Relaxed crystal structures

InAsS3 (Cmc21), relaxed in vdW-DF-cx:
{"group": "Cmc2_1", "cell": {"a": 3.689, "b": 18.507, "c": 6.307}, "sites": [["In", "4a", 0, 0.1607, 0], ["As", "4a", 0, 0.3521, 0.0002], ["S", "4a", 0, 0.0796, 0.3441], ["S", "4a", 0, 0.2503, 0.6518], ["S", "4a", 0, 0.4162, 0.3202]]}

WAsS (R-3m), relaxed in vdW-DF-cx:
{"group": "R-3m", "cell": {"a": 3.309, "c": 34.718}, "sites": [["W", "6c", 0, 0, 0.2533], ["As", "6c", 0, 0, 0.0343], ["S", "6c", 0, 0, 0.1235]]}

W2As3S4 (P312), relaxed in vdW-DF-cx:
{"group": "P312", "cell": {"a": 6.275, "c": 11.363}, "sites": [["W", "1a", 0, 0, 0], ["W", "3j", 0.4998, 0.5002, 0], ["S", "2h", "1/3", "2/3", 0.1396], ["S", "6l", 0.8326, 0.166, 0.1391], ["As", "6l", 0.3333, -0.0004, 0.4394]]}

W4As3S8 (P-3), relaxed in vdW-DF-cx:
{"group": "P-3", "cell": {"a": 6.289, "c": 17.525}, "sites": [["W", "2d", "2/3", "1/3", 0.1765], ["W", "6g", 0.1661, 0.3335, 0.1765], ["S", "2d", "1/3", "2/3", 0.0864], ["S", "6g", 0.8328, 0.1661, 0.0864], ["S", "2d", "1/3", "2/3", 0.2669], ["S", "6g", 0.8321, 0.1654, 0.2665], ["As", "6g", 0.3326, -0.002, 0.4607]]}

W4As3S8 (P-3), relaxed in r2SCAN:
{"group": "P-3", "cell": {"a": 6.338, "c": 18.695}, "sites": [["W", "2d", "2/3", "1/3", 0.175], ["W", "6g", 0.1665, 0.3334, 0.175], ["S", "2d", "1/3", "2/3", 0.0914], ["S", "6g", 0.8332, 0.1665, 0.0914], ["S", "2d", "1/3", "2/3", 0.2587], ["S", "6g", 0.8329, 0.1662, 0.2585], ["As", "6g", 0.3331, -0.0006, 0.4638]]}

Mo4As3S8 (P-3), relaxed in vdW-DF-cx:
{"group": "P-3", "cell": {"a": 6.284, "c": 17.395}, "sites": [["Mo", "2d", "2/3", "1/3", 0.1768], ["Mo", "6g", 0.166, 0.3335, 0.1769], ["S", "2d", "1/3", "2/3", 0.0865], ["S", "6g", 0.8327, 0.1659, 0.0865], ["S", "2d", "1/3", "2/3", 0.2675], ["S", "6g", 0.8318, 0.1651, 0.267], ["As", "6g", 0.3325, -0.0022, 0.4604]]}
